Relaxed point defects in Cd2SnSiAs4 (I-4)

Each is one defect in a periodic cell, named by the atoms that it adds and removes. Nearby atoms may have rearranged, and its site needn't be the most stable one. Unless it was free, the lattice is the bulk crystal's, which may come from another functional.

Fe in place of one Si atom (As24Cd12FeSi5Sn6, charge +1, atomic moments summing to 2.8 μB), loosely relaxed in r2SCAN+rVV10:
48
Lattice="3.0002 -9.0007 -5.7235 3.0002 9.0007 -5.7235 9.0007 -3.0002 5.7235" pbc="T T T"
Cd 5.99 -3 -8.592
Cd 5.988 3.027 -8.56
As 4.392 -4.619 -7.254
As 7.636 -1.384 -7.268
As 4.391 1.378 -7.224
Cd 3.002 -8.973 -5.716
Sn 5.991 -6.017 -5.739
Cd 3 -2.981 -5.722
Cd 9.042 -2.991 -5.736
Sn 6.009 -0.017 -5.71
Sn 5.989 5.984 -5.702
As 4.614 -7.591 -4.182
As 7.381 -4.391 -4.235
As 13.386 -4.35 -4.185
As 4.635 -1.63 -4.187
As 10.659 -1.621 -4.2
As 7.329 1.647 -4.172
As 4.639 4.316 -4.188
Si 5.985 -8.974 -2.86
Cd 8.996 -5.996 -2.883
Si 6.008 -3.019 -2.876
Cd 9.012 -0.011 -2.881
Si 11.995 3.003 -2.863
Si 12.007 -2.997 -2.825
Cd 2.983 -0.054 -2.823
Fe 6.001 3.005 -2.839
As 4.608 1.638 -1.594
As 7.409 4.372 -1.603
As 10.643 -10.32 -1.515
As 7.391 -7.626 -1.517
As 4.628 -4.376 -1.504
As 10.605 -4.37 -1.525
As 1.353 -1.644 -1.492
As 7.379 -1.624 -1.545
As 10.583 1.652 -1.544
Sn 9.013 -8.979 0.01
Cd 6.028 -6.004 0.014
Sn 9 -2.988 0.006
Cd 5.989 -0.011 -0.015
Cd 11.944 -0.007 -0.008
Sn 9.013 3.06 -0.003
As 10.375 -7.363 1.534
As 4.35 -1.36 1.527
As 7.628 1.407 1.483
As 7.615 -4.589 1.557
As 10.372 -1.39 1.559
Si 9.001 0.031 2.844
Cd 6.025 -2.916 2.896

Cr in place of one Sn atom (As24Cd12CrSi6Sn5, charge +2, atomic moments summing to 2 μB), loosely relaxed in r2SCAN+rVV10:
48
Lattice="3.0002 -9.0007 -5.7235 3.0002 9.0007 -5.7235 9.0007 -3.0002 5.7235" pbc="T T T"
Cd 6.002 -2.967 -8.506
Si 8.985 0.015 -8.522
Cd 5.989 2.951 -8.486
As 4.367 -4.618 -7.214
As 7.523 -1.213 -7.11
As 4.463 1.215 -7.12
Sn 5.992 -6.011 -5.706
Cd 8.956 -3.017 -5.737
Cd 2.987 -2.946 -5.681
Cr 5.982 -0.026 -5.724
Cd 8.997 2.951 -5.692
Sn 5.999 6.012 -5.709
As 7.158 1.539 -4.364
As 4.835 -1.564 -4.325
As 4.616 -7.626 -4.176
As 7.374 -4.4 -4.183
As 13.381 -4.373 -4.198
As 10.654 -1.631 -4.229
As 4.597 4.419 -4.179
Cd 3.045 -0.049 -2.97
Cd 8.939 0.008 -2.983
Cd 9.026 -6.019 -2.873
Si 6.009 -3.018 -2.852
Si 5.965 2.97 -2.879
Cd 9.002 5.988 -2.862
Si 12.014 -3.001 -2.832
As 1.409 -1.62 -1.574
As 7.386 -1.61 -1.552
As 10.579 1.613 -1.608
As 7.356 4.363 -1.555
As 10.631 -10.376 -1.548
As 7.414 -7.623 -1.502
As 4.626 -4.368 -1.496
As 10.608 -4.371 -1.529
As 4.585 1.603 -1.541
Cd 12.028 0.028 -0.056
Sn 9.046 -8.998 0.011
Sn 8.993 -2.991 -0.013
Cd 0.026 -0.027 -0.012
Cd 5.993 -0.02 0.009
Sn 9.01 2.991 -0.01
As 7.63 -4.625 1.525
As 10.397 -1.368 1.488
As 7.646 1.366 1.51
As 10.426 -7.405 1.579
As 4.34 -1.351 1.559
Si 9.011 -6.014 2.847
Si 9.037 -0.009 2.863

Cr in place of one Sn atom (As24Cd12CrSi6Sn5, atomic moments summing to 2 μB), relaxed in r2SCAN+rVV10:
48
Lattice="3.0002 -9.0007 -5.7235 3.0002 9.0007 -5.7235 9.0007 -3.0002 5.7235" pbc="T T T"
Si 8.98 -0.006 -8.566
Cd 6.014 -2.953 -8.517
Cd 5.975 2.954 -8.505
As 4.372 -4.617 -7.226
As 7.547 -1.236 -7.134
As 4.462 1.22 -7.135
Cd 3.035 2.991 -5.757
Sn 5.989 -6.008 -5.725
Cd 3.019 -2.952 -5.668
Cd 8.969 -2.989 -5.742
Cr 5.998 -0.017 -5.735
Cd 8.981 2.937 -5.694
As 4.803 -1.541 -4.307
As 7.186 1.536 -4.329
As 4.621 -7.612 -4.177
As 7.372 -4.394 -4.195
As 13.377 -4.388 -4.204
As 10.64 -1.618 -4.203
As 4.606 4.412 -4.184
Cd 9.013 -6.005 -2.866
Si 6.006 -3 -2.869
Cd 3.051 -0.041 -2.929
Cd 8.94 0.023 -2.947
Si 5.972 2.984 -2.886
Si 12.004 2.981 -2.874
Si 12.018 -3.002 -2.849
As 1.397 -1.631 -1.553
As 10.597 1.607 -1.567
As 10.636 -10.378 -1.538
As 7.394 -7.637 -1.523
As 4.625 -4.369 -1.515
As 10.622 -4.374 -1.524
As 7.388 -1.625 -1.531
As 4.603 1.62 -1.533
As 7.364 4.361 -1.548
Sn 9.024 -9.008 -0.006
Sn 2.999 -2.997 -0.005
Sn 9 -2.999 -0.008
Cd 0.02 -0.004 -0.002
Cd 5.989 -0.007 0.003
Sn 8.997 2.997 -0.011
As 7.629 -4.637 1.516
As 4.352 -1.381 1.544
As 10.387 -1.386 1.518
As 7.639 1.374 1.523
As 10.401 -7.403 1.553
Cd 6.003 -3.004 2.859
Si 9.018 0 2.856

Cr in place of one Sn atom (As24Cd12CrSi6Sn5, charge -2, atomic moments summing to 3.2 μB), relaxed in r2SCAN+rVV10:
48
Lattice="3.0002 -9.0007 -5.7235 3.0002 9.0007 -5.7235 9.0007 -3.0002 5.7235" pbc="T T T"
Cd 6.01 -0.006 -11.402
Cd 6.062 -2.944 -8.552
Cd 5.937 2.914 -8.503
As 4.378 -4.595 -7.253
As 7.523 -1.174 -7.263
As 4.442 1.177 -7.201
Cd 8.856 -2.892 -5.806
Cd 3.106 2.926 -5.771
Sn 6.001 -5.987 -5.745
Cr 6.01 -0.004 -5.718
Sn 11.986 0.005 -5.731
Sn 6.021 5.959 -5.725
Cd 3.025 -2.964 -5.64
Cd 8.978 2.918 -5.635
As 4.721 -1.558 -4.258
As 4.663 -7.599 -4.191
As 7.347 -4.358 -4.201
As 13.339 -4.382 -4.179
As 10.579 -1.613 -4.236
As 7.269 1.548 -4.246
As 4.643 4.37 -4.171
Si 6.024 -9.043 -2.898
Cd 8.991 -5.98 -2.873
Si 5.919 -3 -2.879
Si 11.966 -2.965 -2.874
Cd 3.04 -0.069 -2.901
Cd 8.967 0.055 -2.909
Si 6.063 2.979 -2.873
Si 12.003 2.975 -2.841
Cd 9.012 5.987 -2.844
As 7.392 -1.668 -1.562
As 4.614 1.647 -1.551
As 10.64 -10.364 -1.517
As 7.384 -7.627 -1.547
As 4.632 -4.435 -1.507
As 10.62 -4.384 -1.525
As 1.384 -1.644 -1.5
As 10.63 1.601 -1.496
As 7.346 4.41 -1.482
Cd 6.029 -0.001 -0.062
Sn 9.003 -3.007 -0.007
Sn 8.998 3.014 -0.007
As 7.645 -4.639 1.538
As 4.42 -1.396 1.487
As 10.389 -1.385 1.524
As 7.631 1.381 1.519
As 10.373 -7.405 1.552
Si 9.021 0.004 2.852

Cr in place of one Sn atom (As24Cd12CrSi6Sn5, charge -4, atomic moments summing to 3.2 μB), loosely relaxed in r2SCAN+rVV10:
48
Lattice="3.0002 -9.0007 -5.7235 3.0002 9.0007 -5.7235 9.0007 -3.0002 5.7235" pbc="T T T"
Cd 5.993 0.02 -11.378
Cd 6.064 -2.953 -8.58
Si 9.012 -0.083 -8.612
Cd 5.886 2.918 -8.536
As 4.365 -4.591 -7.262
As 7.546 -1.239 -7.261
As 4.425 1.219 -7.173
Cd 8.887 -2.891 -5.791
Cd 3.078 2.937 -5.789
Sn 5.985 -5.998 -5.744
Cr 6.027 -0.012 -5.736
Sn 11.991 0.009 -5.716
Sn 6.017 5.953 -5.737
Cd 3.063 -2.915 -5.635
Cd 8.945 2.865 -5.632
As 4.655 -7.596 -4.165
As 7.352 -4.372 -4.211
As 13.32 -4.358 -4.152
As 4.789 -1.558 -4.249
As 10.557 -1.598 -4.208
As 7.247 1.514 -4.216
As 4.646 4.362 -4.183
Cd 8.987 -5.99 -2.881
Si 5.915 -3.042 -2.873
Cd 3.075 -0.087 -2.929
Cd 8.969 0.079 -2.885
Si 6.078 2.99 -2.879
Cd 9.001 5.978 -2.869
Si 11.956 -2.918 -2.842
Si 12.015 3.008 -2.833
As 7.373 -7.648 -1.562
As 7.395 -1.69 -1.563
As 4.617 1.658 -1.564
As 10.636 -10.372 -1.539
As 4.62 -4.471 -1.504
As 10.618 -4.382 -1.526
As 1.386 -1.603 -1.488
As 10.642 1.643 -1.49
As 7.353 4.411 -1.475
Cd 6.039 0.005 -0.087
Sn 9 -3.019 0.007
Sn 9.003 3.034 0.002
As 10.379 -7.348 1.538
As 7.627 -4.66 1.53
As 4.429 -1.391 1.463
As 10.408 -1.396 1.521
As 7.64 1.375 1.516
Si 9.024 -0.017 2.845

Cr in place of one Sn atom (As24Cd12CrSi6Sn5, charge -3, atomic moments summing to 3.7 μB), relaxed in r2SCAN+rVV10:
48
Lattice="3.0002 -9.0007 -5.7235 3.0002 9.0007 -5.7235 9.0007 -3.0002 5.7235" pbc="T T T"
Cd 6.003 -0.006 -11.391
Cd 6.073 -2.95 -8.573
Si 9.021 -0.092 -8.617
Cd 5.911 2.914 -8.512
As 4.376 -4.59 -7.253
As 7.548 -1.233 -7.264
As 4.416 1.228 -7.178
Cd 8.877 -2.901 -5.806
Cd 3.068 2.934 -5.785
Sn 5.991 -5.996 -5.738
Cr 6.017 -0.015 -5.746
Sn 11.972 0.015 -5.729
Sn 6.024 5.952 -5.733
Cd 3.057 -2.924 -5.632
Cd 8.944 2.872 -5.615
As 4.665 -7.614 -4.172
As 7.356 -4.375 -4.205
As 13.324 -4.358 -4.152
As 4.776 -1.558 -4.247
As 10.554 -1.593 -4.235
As 7.231 1.517 -4.224
As 4.641 4.362 -4.191
Cd 8.999 -5.979 -2.859
Si 5.916 -3.035 -2.875
Si 11.964 -2.904 -2.857
Cd 3.075 -0.079 -2.912
Cd 8.96 0.084 -2.9
Si 6.075 2.994 -2.883
Cd 9.008 5.975 -2.853
Si 12.006 2.988 -2.843
As 7.37 -7.638 -1.559
As 7.397 -1.682 -1.574
As 4.616 1.663 -1.556
As 10.629 -10.365 -1.513
As 4.627 -4.468 -1.497
As 10.63 -4.363 -1.525
As 1.392 -1.63 -1.504
As 10.63 1.632 -1.493
As 7.355 4.405 -1.474
Cd 6.042 0.005 -0.091
Sn 8.997 -3.007 -0.001
Sn 9.007 3.033 0
As 10.373 -7.377 1.531
As 7.635 -4.655 1.528
As 4.442 -1.398 1.46
As 10.389 -1.39 1.541
As 7.638 1.38 1.518
Si 9.018 0.001 2.86

Cr in place of one Sn atom (As24Cd12CrSi6Sn5, charge -1, atomic moments summing to 2.6 μB), relaxed in r2SCAN+rVV10:
48
Lattice="3.0002 -9.0007 -5.7235 3.0002 9.0007 -5.7235 9.0007 -3.0002 5.7235" pbc="T T T"
Si 8.961 -0.02 -8.551
Cd 6.032 -2.945 -8.528
Cd 5.957 2.913 -8.471
As 4.377 -4.624 -7.249
As 7.485 -1.219 -7.154
As 4.435 1.165 -7.153
Cd 8.903 -2.939 -5.766
Cd 3.078 2.972 -5.775
Sn 5.999 -6.015 -5.743
Cd 2.983 -3.024 -5.663
Cr 6 0.047 -5.667
Sn 11.999 -0.019 -5.725
Cd 9.022 2.969 -5.667
Cd 3.023 8.986 -5.713
As 4.754 -1.613 -4.367
As 7.27 1.608 -4.281
As 4.631 -7.607 -4.179
As 7.362 -4.398 -4.2
As 13.36 -4.389 -4.195
As 10.601 -1.626 -4.211
As 4.623 4.407 -4.18
Cd 3.096 -0.054 -2.971
Cd 9.001 -6.01 -2.868
Si 5.965 -3.006 -2.899
Si 11.982 -3.004 -2.863
Cd 8.951 0.046 -2.937
Si 6.036 3.017 -2.881
Si 12.015 2.989 -2.856
Cd 9.006 5.997 -2.856
As 1.422 -1.619 -1.554
As 7.37 -1.634 -1.554
As 4.628 1.636 -1.56
As 10.64 -10.376 -1.528
As 7.388 -7.638 -1.523
As 4.628 -4.391 -1.511
As 10.613 -4.396 -1.521
As 10.616 1.615 -1.539
As 7.36 4.411 -1.497
Sn 3.011 -3.006 -0.002
Sn 9.005 -2.985 -0.027
Cd 5.989 -0.003 -0.011
Sn 8.999 3.007 -0.012
As 7.663 -4.611 1.529
As 4.354 -1.377 1.549
As 10.399 -1.382 1.506
As 7.642 1.372 1.517
As 10.375 -7.439 1.577
Si 9.023 -0.01 2.846

Cr in place of one Sn atom (As24Cd12CrSi6Sn5, charge +1, atomic moments summing to 1.4 μB), loosely relaxed in r2SCAN+rVV10:
48
Lattice="3.0002 -9.0007 -5.7235 3.0002 9.0007 -5.7235 9.0007 -3.0002 5.7235" pbc="T T T"
Si 8.99 0.001 -8.573
Cd 6.008 -2.976 -8.516
Cd 5.986 2.954 -8.495
As 4.366 -4.631 -7.229
As 7.541 -1.216 -7.125
As 4.464 1.203 -7.125
Cd 3.036 3.003 -5.766
Sn 5.988 -6.021 -5.726
Cd 2.999 -2.951 -5.694
Cd 8.976 -3.012 -5.739
Cr 5.993 -0.034 -5.735
Cd 9.002 2.928 -5.694
As 7.166 1.523 -4.354
As 4.833 -1.556 -4.323
As 4.611 -7.613 -4.172
As 7.368 -4.401 -4.203
As 13.392 -4.386 -4.205
As 10.667 -1.618 -4.235
As 4.617 4.409 -4.187
Cd 8.958 -0.003 -2.969
Cd 9.017 -6.023 -2.884
Si 6.013 -3.022 -2.858
Si 12.026 -3.009 -2.856
Cd 3.049 -0.041 -2.944
Si 5.969 2.971 -2.88
Cd 8.999 5.991 -2.857
As 1.415 -1.634 -1.563
As 10.596 1.606 -1.592
As 10.652 -10.396 -1.545
As 7.403 -7.639 -1.522
As 4.632 -4.379 -1.499
As 10.613 -4.376 -1.544
As 7.386 -1.62 -1.548
As 4.608 1.602 -1.531
As 7.373 4.344 -1.545
Sn 9.058 -9.004 -0.026
Sn 3.01 -2.995 -0.004
Sn 8.995 -3.005 -0.021
Cd 0.038 -0.015 -0.011
Cd 5.987 -0.028 0.008
Sn 9.007 2.976 -0.006
As 7.627 -4.636 1.522
As 10.393 -1.393 1.493
As 7.643 1.356 1.517
As 10.419 -7.407 1.562
As 4.354 -1.39 1.554
Si 9.016 -6.014 2.846
Si 9.026 -0.021 2.847
